Relaxed crystal structures

Ta2N3 (Pnma), relaxed in r2SCAN:
{"group": "Pnma", "cell": {"a": 8.19, "b": 2.981, "c": 8.148}, "sites": [["Ta", "4c", 0.021, 0.25, 0.1869], ["Ta", "4c", 0.1938, 0.25, 0.5051], ["N", "4c", 0.121, 0.25, 0.9515], ["N", "4c", 0.2802, 0.25, 0.1998], ["N", "4c", 0.4535, 0.25, 0.8747]]}

Ce2Te3 (Pnma), relaxed in r2SCAN:
{"group": "Pnma", "cell": {"a": 12.386, "b": 4.495, "c": 12.176}, "sites": [["Ce", "4c", 0.0114, 0.25, 0.1864], ["Ce", "4c", 0.1924, 0.25, 0.504], ["Te", "4c", 0.1209, 0.25, 0.9434], ["Te", "4c", 0.2735, 0.25, 0.1983], ["Te", "4c", 0.4535, 0.25, 0.8738]]}
